Relaxed structures from a DFT study of Ga on As's site at the Ga core of the 30° Shockley partial in GaAs (F-43m)

They can include metastable forms and reference structures, such as a clean host or a free molecule. Learned potentials proposed many of the starting structures, and made any amorphous part.

The defect in the perfect supercell (As287Ga289, charge +2), relaxed in r2SCAN:
576
Lattice="20.8284 -19.6372 0 20.8284 19.6372 0 0 0 16.0337" pbc="T T T"
Ga 23.143 -16.365 -0.002
As 23.14 -13.911 0
Ga 18.514 -13.092 -0.001
Ga 25.455 -13.094 0.003
As 18.513 -10.637 -0.001
As 25.452 -10.64 0.005
Ga 20.828 -9.819 0.002
Ga 27.765 -9.823 0.01
As 13.886 -7.364 -0.001
As 20.827 -7.364 0.003
As 27.76 -7.369 0.012
Ga 16.2 -6.546 0
Ga 23.142 -6.546 0.006
Ga 30.069 -6.541 0.024
As 16.2 -4.09 0.002
As 23.143 -4.091 0.005
Ga 32.389 -3.35 0.029
Ga 11.572 -3.275 0
Ga 18.514 -3.273 0.003
Ga 25.457 -3.273 0.009
As 32.392 -0.852 0.011
As 11.571 -0.818 0.001
As 18.514 -0.817 0.003
As 25.456 -0.819 0.007
Ga 6.944 -0.002 -0.001
Ga 13.885 -0.003 0.002
Ga 20.828 0 0.004
Ga 27.769 -0.002 0.008
Ga 34.698 -0.015 -0.002
As 6.941 2.454 0.001
As 13.885 2.456 0.003
As 20.828 2.455 0.003
As 27.771 2.452 0.003
Ga 9.256 3.268 0.003
Ga 16.2 3.271 0.002
Ga 23.142 3.273 0.002
Ga 30.084 3.268 0
As 9.253 5.727 0.005
As 16.201 5.73 0.002
As 23.143 5.727 0.001
Ga 11.568 6.535 0.006
Ga 18.517 6.545 0
Ga 25.457 6.545 -0.001
As 11.566 8.999 0.012
As 18.516 9 -0.002
Ga 13.881 9.794 0.007
As 13.886 12.271 0.024
As 30.05 -4.088 0.053
Ga 19.67 -16.363 2.002
As 19.67 -13.909 2.003
As 26.611 -13.912 2.007
Ga 15.043 -13.092 2.002
Ga 21.984 -13.092 2.005
As 15.043 -10.637 2.002
As 21.982 -10.638 2.006
As 28.924 -10.64 2.012
Ga 10.415 -9.821 2.001
Ga 17.357 -9.819 2.004
Ga 24.296 -9.82 2.01
Ga 31.235 -9.821 2.018
As 10.416 -7.365 2.002
As 17.357 -7.363 2.005
As 24.293 -7.367 2.011
As 31.237 -7.365 2.017
Ga 12.73 -6.547 2.003
Ga 19.671 -6.545 2.007
Ga 26.605 -6.548 2.017
Ga 33.549 -6.544 2.03
As 5.786 -4.093 1.999
As 12.73 -4.091 2.004
As 19.671 -4.09 2.008
As 26.589 -4.094 2.027
Ga 8.101 -3.275 2.001
Ga 15.044 -3.274 2.005
Ga 21.985 -3.272 2.01
Ga 28.892 -3.274 2.043
Ga 35.85 -3.273 1.991
As 1.153 -0.818 1.999
As 8.099 -0.82 2.003
As 15.043 -0.817 2.006
As 21.985 -0.818 2.01
As 28.923 -0.82 2.016
As 35.867 -0.82 1.999
Ga 3.471 0.001 2
Ga 10.414 -0.003 2.005
Ga 17.357 0 2.007
Ga 24.298 0 2.01
Ga 31.237 -0.005 2.008
Ga 38.18 0.003 2.001
As 3.468 2.454 2.003
As 10.412 2.453 2.007
As 17.357 2.456 2.007
As 24.299 2.454 2.008
As 31.241 2.453 2.004
As 38.184 2.456 2
Ga 5.784 3.271 2.005
Ga 12.726 3.268 2.007
Ga 19.672 3.273 2.006
Ga 26.612 3.273 2.006
Ga 33.555 3.269 2.001
As 12.727 5.727 2.01
As 19.672 5.728 2.005
As 26.614 5.726 2.004
As 33.557 5.726 2
Ga 8.096 6.542 2.011
Ga 15.041 6.538 2.006
Ga 21.987 6.545 2.004
Ga 28.927 6.544 2.002
As 15.045 8.999 2.013
As 21.987 9 2.001
As 28.93 8.999 2.001
Ga 17.359 9.819 2
Ga 24.301 9.818 2.001
As 17.356 12.275 1.999
As 24.301 12.272 1.999
Ga 19.672 13.091 1.996
Ga 26.615 13.089 2
As 19.655 15.545 1.986
Ga 21.98 16.368 1.989
As 33.539 -4.091 2.057
Ga 20.827 -19.634 4.004
As 20.827 -17.181 4.005
Ga 23.142 -16.363 4.008
As 16.2 -13.908 4.006
As 23.141 -13.91 4.009
Ga 18.514 -13.09 4.007
Ga 25.454 -13.092 4.011
As 11.573 -10.637 4.005
As 18.513 -10.636 4.008
As 25.454 -10.638 4.013
Ga 13.887 -9.819 4.006
Ga 20.827 -9.818 4.011
Ga 27.766 -9.821 4.016
As 13.887 -7.363 4.007
As 20.826 -7.364 4.012
As 27.767 -7.366 4.018
Ga 9.258 -6.548 4.005
Ga 16.201 -6.545 4.009
Ga 23.139 -6.546 4.016
Ga 30.078 -6.548 4.022
As 9.258 -4.093 4.005
As 16.201 -4.09 4.011
As 23.132 -4.092 4.02
As 30.076 -4.093 4.031
As 37.028 -4.092 3.988
Ga 4.627 -3.272 3.999
Ga 11.572 -3.275 4.007
Ga 18.515 -3.271 4.013
Ga 25.439 -3.27 4.027
Ga 32.385 -3.272 4.041
As 4.626 -0.819 4.005
As 11.57 -0.819 4.009
As 18.514 -0.816 4.013
As 25.453 -0.818 4.018
As 32.397 -0.818 4.013
As 39.342 -0.817 4
Ga 6.942 -0.001 4.007
Ga 13.884 -0.002 4.01
Ga 20.828 0.001 4.013
Ga 27.764 0.003 4.017
Ga 34.71 0.001 4.004
As 6.94 2.453 4.009
As 13.884 2.454 4.012
As 20.828 2.455 4.012
As 27.769 2.456 4.013
As 34.713 2.455 4.004
Ga 9.254 3.27 4.011
Ga 16.198 3.271 4.01
Ga 23.142 3.273 4.011
Ga 30.081 3.274 4.008
Ga 37.027 3.275 4.005
As 9.254 5.725 4.013
As 16.2 5.728 4.011
As 23.142 5.727 4.009
As 30.086 5.728 4.006
Ga 11.567 6.542 4.014
Ga 18.515 6.545 4.007
Ga 25.456 6.545 4.008
Ga 32.4 6.545 4.005
As 11.569 8.997 4.016
As 18.515 9.001 4.005
As 25.458 8.999 4.006
Ga 13.883 9.812 4.016
Ga 20.83 9.819 4.004
Ga 27.771 9.816 4.005
As 13.888 12.265 4.019
As 20.829 12.274 4.001
As 27.773 12.271 4.004
Ga 16.199 13.091 4.003
Ga 23.144 13.092 4.001
As 23.137 15.545 3.996
Ga 18.512 16.368 3.995
Ga 19.672 -16.361 6.009
As 19.672 -13.907 6.011
As 26.613 -13.91 6.014
Ga 15.044 -13.088 6.009
Ga 21.985 -13.09 6.012
As 15.044 -10.634 6.011
As 21.985 -10.636 6.014
As 28.927 -10.638 6.018
Ga 10.415 -9.82 6.009
Ga 17.358 -9.816 6.012
Ga 24.298 -9.819 6.016
As 10.415 -7.365 6.01
As 17.358 -7.362 6.014
As 24.298 -7.365 6.018
As 31.242 -7.366 6.02
Ga 12.729 -6.546 6.011
Ga 19.672 -6.544 6.016
Ga 26.61 -6.548 6.021
Ga 33.555 -6.55 6.019
As 5.784 -4.093 6.004
As 12.729 -4.091 6.013
As 19.67 -4.089 6.021
As 26.608 -4.093 6.026
As 33.564 -4.096 6.016
Ga 8.099 -3.274 6.008
Ga 15.042 -3.273 6.014
Ga 21.983 -3.27 6.024
Ga 28.917 -3.272 6.028
Ga 35.874 -3.27 5.992
As 1.158 -0.816 6.006
As 8.098 -0.82 6.011
As 15.042 -0.817 6.015
As 21.984 -0.817 6.02
As 28.928 -0.818 6.021
As 35.873 -0.816 6.003
Ga 3.472 0.002 6.009
Ga 10.413 -0.002 6.013
Ga 17.355 0.001 6.016
Ga 24.297 0.003 6.02
Ga 31.237 0.009 6.009
Ga 38.187 0.004 6.004
As 3.471 2.455 6.011
As 10.412 2.452 6.015
As 17.355 2.458 6.016
As 24.298 2.456 6.017
As 31.242 2.46 6.013
As 38.186 2.457 6.007
Ga 5.785 3.273 6.013
Ga 12.726 3.27 6.015
Ga 19.671 3.274 6.015
Ga 26.611 3.274 6.016
Ga 33.557 3.277 6.007
As 12.727 5.725 6.017
As 19.671 5.729 6.013
As 26.614 5.728 6.013
As 33.558 5.73 6.009
Ga 8.097 6.544 6.016
Ga 15.041 6.541 6.015
Ga 21.986 6.546 6.012
Ga 28.927 6.545 6.011
As 15.046 8.996 6.016
As 21.986 9.001 6.009
As 28.929 9 6.01
Ga 10.411 9.816 6.019
Ga 17.358 9.817 6.009
Ga 24.301 9.818 6.009
As 17.361 12.272 6.005
As 24.3 12.272 6.006
Ga 19.675 13.092 6.004
Ga 26.615 13.09 6.007
As 19.677 15.546 5.995
Ga 21.989 16.368 6.001
As 20.83 -17.179 8.012
Ga 23.144 -16.361 8.014
As 16.202 -13.905 8.013
As 23.143 -13.908 8.016
Ga 18.516 -13.087 8.014
Ga 25.457 -13.091 8.018
As 11.572 -10.635 8.014
As 18.516 -10.633 8.016
As 25.457 -10.636 8.02
Ga 13.886 -9.817 8.014
Ga 20.83 -9.816 8.018
Ga 27.769 -9.819 8.02
As 13.886 -7.362 8.016
As 20.83 -7.361 8.021
As 27.771 -7.364 8.024
Ga 9.257 -6.548 8.014
Ga 16.2 -6.544 8.018
Ga 23.144 -6.544 8.022
Ga 30.085 -6.549 8.022
As 9.255 -4.093 8.014
As 16.199 -4.089 8.02
As 23.147 -4.09 8.029
As 30.09 -4.092 8.03
As 37.045 -4.092 7.985
Ga 4.633 -3.272 8.009
Ga 11.57 -3.275 8.016
Ga 18.512 -3.27 8.022
Ga 25.462 -3.269 8.03
Ga 32.395 -3.262 7.988
As 4.629 -0.818 8.012
As 11.57 -0.819 8.018
As 18.513 -0.815 8.021
As 25.457 -0.817 8.026
As 32.404 -0.812 8.012
As 39.347 -0.815 8.005
Ga 0.004 0.005 8.009
Ga 6.943 0 8.015
Ga 13.884 -0.002 8.019
Ga 20.827 0.002 8.023
Ga 27.768 0.002 8.021
Ga 34.719 0.007 8.005
As 6.942 2.454 8.017
As 13.884 2.455 8.02
As 20.827 2.456 8.02
As 27.771 2.455 8.022
As 34.716 2.46 8.01
Ga 9.255 3.271 8.018
Ga 16.197 3.272 8.021
Ga 23.141 3.275 8.021
Ga 30.081 3.277 8.013
Ga 37.03 3.279 8.01
As 9.256 5.726 8.019
As 16.2 5.73 8.021
As 23.142 5.728 8.017
As 30.086 5.73 8.017
Ga 11.568 6.544 8.019
Ga 18.515 6.545 8.017
Ga 25.456 6.546 8.017
Ga 32.4 6.548 8.012
As 11.572 8.999 8.021
As 18.517 8.999 8.013
As 25.457 9 8.014
Ga 13.885 9.814 8.016
Ga 20.831 9.818 8.013
Ga 27.771 9.817 8.014
As 13.892 12.268 8.016
As 20.832 12.272 8.008
As 27.772 12.272 8.013
Ga 16.204 13.09 8.007
Ga 23.146 13.092 8.01
As 23.149 15.545 8.003
Ga 18.526 16.369 7.996
Ga 19.675 -16.358 10.014
As 19.674 -13.905 10.018
As 26.614 -13.909 10.022
Ga 15.045 -13.088 10.016
Ga 21.988 -13.087 10.02
As 15.044 -10.633 10.019
As 21.988 -10.633 10.022
As 28.928 -10.636 10.024
Ga 10.414 -9.82 10.018
Ga 17.359 -9.816 10.02
Ga 24.302 -9.816 10.024
As 10.414 -7.365 10.019
As 17.358 -7.362 10.022
As 24.303 -7.361 10.027
As 31.245 -7.362 10.027
Ga 12.728 -6.547 10.02
Ga 19.672 -6.544 10.024
Ga 26.618 -6.544 10.028
Ga 33.559 -6.548 10.013
As 5.786 -4.092 10.016
As 12.727 -4.091 10.021
As 19.672 -4.089 10.026
As 26.629 -4.091 10.041
As 33.578 -4.091 9.968
Ga 8.1 -3.274 10.018
Ga 15.041 -3.273 10.023
Ga 21.986 -3.27 10.029
Ga 28.95 -3.268 10.037
Ga 35.891 -3.267 9.977
As 1.161 -0.816 10.012
As 8.099 -0.819 10.02
As 15.042 -0.817 10.024
As 21.985 -0.817 10.027
As 28.933 -0.817 10.032
As 35.876 -0.813 10.009
Ga 3.476 0.003 10.016
Ga 10.413 -0.002 10.021
Ga 17.355 0 10.025
Ga 24.298 0.002 10.029
Ga 31.24 0.01 10.005
Ga 38.19 0.009 10.005
As 3.472 2.457 10.018
As 10.413 2.455 10.023
As 17.357 2.457 10.025
As 24.299 2.456 10.025
As 31.245 2.464 10.021
As 38.189 2.461 10.013
Ga 5.787 3.274 10.02
Ga 12.727 3.27 10.024
Ga 19.671 3.274 10.024
Ga 26.612 3.274 10.025
Ga 33.558 3.28 10.012
As 12.727 5.729 10.024
As 19.672 5.728 10.022
As 26.614 5.727 10.022
As 33.558 5.734 10.017
Ga 8.099 6.545 10.022
Ga 15.041 6.542 10.026
Ga 21.986 6.546 10.021
Ga 28.927 6.544 10.021
As 15.046 9.004 10.021
As 21.987 9.001 10.018
As 28.929 8.999 10.02
Ga 10.411 9.819 10.021
Ga 17.363 9.816 10.017
Ga 24.301 9.819 10.018
As 17.364 12.27 10.01
As 24.301 12.273 10.016
Ga 19.678 13.09 10.012
Ga 26.615 13.09 10.017
As 19.69 15.544 9.994
Ga 22.002 16.369 10.007
As 20.83 -17.177 12.02
Ga 23.148 -16.36 12.022
As 16.202 -13.903 12.021
As 23.144 -13.906 12.025
Ga 18.517 -13.088 12.022
Ga 25.459 -13.089 12.026
As 11.572 -10.637 12.023
As 18.516 -10.633 12.024
As 25.459 -10.634 12.029
Ga 13.886 -9.819 12.023
Ga 20.831 -9.816 12.026
Ga 27.773 -9.816 12.028
As 13.886 -7.364 12.024
As 20.83 -7.362 12.028
As 27.775 -7.359 12.034
Ga 9.257 -6.548 12.023
Ga 16.2 -6.546 12.026
Ga 23.144 -6.544 12.03
Ga 30.092 -6.54 12.029
As 9.257 -4.092 12.024
As 16.2 -4.09 12.027
As 23.146 -4.09 12.032
As 37.068 -4.093 11.969
Ga 4.632 -3.272 12.021
Ga 11.571 -3.275 12.025
Ga 18.513 -3.272 12.029
Ga 25.461 -3.271 12.037
Ga 32.488 -3.259 11.965
As 4.629 -0.818 12.021
As 11.571 -0.818 12.026
As 18.514 -0.817 12.029
As 25.458 -0.818 12.032
As 32.406 -0.805 12.02
As 39.347 -0.812 12.01
Ga 0.011 0.008 12.016
Ga 6.945 -0.001 12.024
Ga 13.885 -0.002 12.028
Ga 20.828 0.001 12.03
Ga 27.771 0.001 12.035
Ga 34.718 0.017 12.007
As 6.942 2.455 12.025
As 13.885 2.456 12.028
As 20.828 2.455 12.028
As 27.771 2.454 12.029
As 34.717 2.47 12.018
Ga 9.257 3.27 12.026
Ga 16.199 3.271 12.029
Ga 23.142 3.274 12.028
Ga 30.084 3.269 12.028
Ga 37.033 3.281 12.016
As 9.256 5.729 12.028
As 16.201 5.73 12.028
As 23.143 5.728 12.026
As 30.087 5.725 12.026
Ga 11.57 6.54 12.029
Ga 18.517 6.546 12.026
Ga 25.457 6.546 12.025
Ga 32.4 6.544 12.022
As 11.569 9.007 12.029
As 18.517 9.001 12.023
As 25.457 9 12.023
Ga 13.885 9.806 12.029
Ga 20.832 9.818 12.022
Ga 27.771 9.817 12.023
As 13.888 12.287 12.027
As 20.831 12.273 12.018
As 27.772 12.272 12.022
Ga 16.212 13.086 12.014
Ga 23.146 13.091 12.02
As 23.144 15.546 12.018
Ga 18.556 16.376 11.996
As 30.14 -4.084 12.059
Ga 35.902 -3.262 13.924
Ga 19.676 -16.363 14.025
As 19.67 -13.907 14.027
As 26.613 -13.908 14.031
Ga 15.043 -13.092 14.026
Ga 21.987 -13.091 14.029
As 15.043 -10.636 14.028
As 21.985 -10.636 14.031
As 28.922 -10.635 14.036
Ga 10.414 -9.821 14.027
Ga 17.358 -9.818 14.029
Ga 24.3 -9.819 14.033
As 10.415 -7.365 14.027
As 17.357 -7.363 14.03
As 24.3 -7.364 14.035
As 31.23 -7.359 14.047
Ga 12.729 -6.548 14.028
Ga 19.672 -6.545 14.032
Ga 26.614 -6.545 14.038
As 5.786 -4.092 14.026
As 12.729 -4.091 14.029
As 19.672 -4.09 14.033
As 26.623 -4.091 14.039
Ga 8.101 -3.275 14.027
Ga 15.042 -3.274 14.031
Ga 21.986 -3.272 14.035
As 1.156 -0.817 14.023
As 8.099 -0.819 14.029
As 15.043 -0.817 14.032
As 21.986 -0.818 14.034
As 28.93 -0.821 14.038
As 35.864 -0.809 14.016
Ga 3.476 0.002 14.025
Ga 10.414 -0.003 14.03
Ga 17.357 0 14.033
Ga 24.299 0 14.036
Ga 31.248 -0.017 14.042
Ga 38.201 0.006 14.015
As 31.245 2.446 14.031
As 3.471 2.456 14.028
As 10.413 2.455 14.032
As 17.357 2.456 14.033
As 24.299 2.454 14.033
As 38.182 2.461 14.023
Ga 5.788 3.272 14.029
Ga 12.728 3.268 14.032
Ga 19.672 3.273 14.032
Ga 26.613 3.273 14.033
Ga 33.556 3.271 14.026
As 12.727 5.731 14.034
As 19.672 5.728 14.031
As 26.614 5.727 14.03
As 33.557 5.727 14.027
Ga 8.101 6.54 14.033
Ga 15.043 6.54 14.032
Ga 21.987 6.546 14.03
Ga 28.927 6.544 14.028
As 15.045 9.007 14.033
As 21.987 9.001 14.027
As 28.929 8.999 14.027
Ga 10.414 9.799 14.04
Ga 17.364 9.818 14.028
Ga 24.301 9.818 14.027
As 17.358 12.275 14.024
As 24.301 12.273 14.025
Ga 19.676 13.088 14.022
Ga 26.616 13.09 14.026
As 19.668 15.545 14.016
Ga 21.991 16.367 14.022
Ga 33.557 -6.6 14.05
Ga 33.525 -4.066 14.072
Ga 28.945 -3.275 14.053
As 20.825 -17.182 16.031
As 16.198 -13.911 16.03
As 11.572 -10.638 16.031
Ga 13.886 -9.82 16.032
Ga 9.258 -6.548 16.031
As 9.258 -4.092 16.032
As 36.982 -4.088 15.997
Ga 4.631 -3.273 16.029
As 4.627 -0.819 16.031
As 39.333 -0.816 16.026
Ga 0.003 0.002 16.027
As 34.71 2.447 16.028
Ga 37.025 3.269 16.031
As 30.086 5.725 16.032
Ga 32.399 6.544 16.031
As 25.458 9 16.031
Ga 20.831 9.818 16.031
Ga 27.771 9.817 16.031
As 20.829 12.273 16.028
As 27.773 12.272 16.03
Ga 16.201 13.092 16.025
Ga 23.145 13.09 16.028
As 23.141 15.545 16.026
Ga 18.502 16.371 16.008
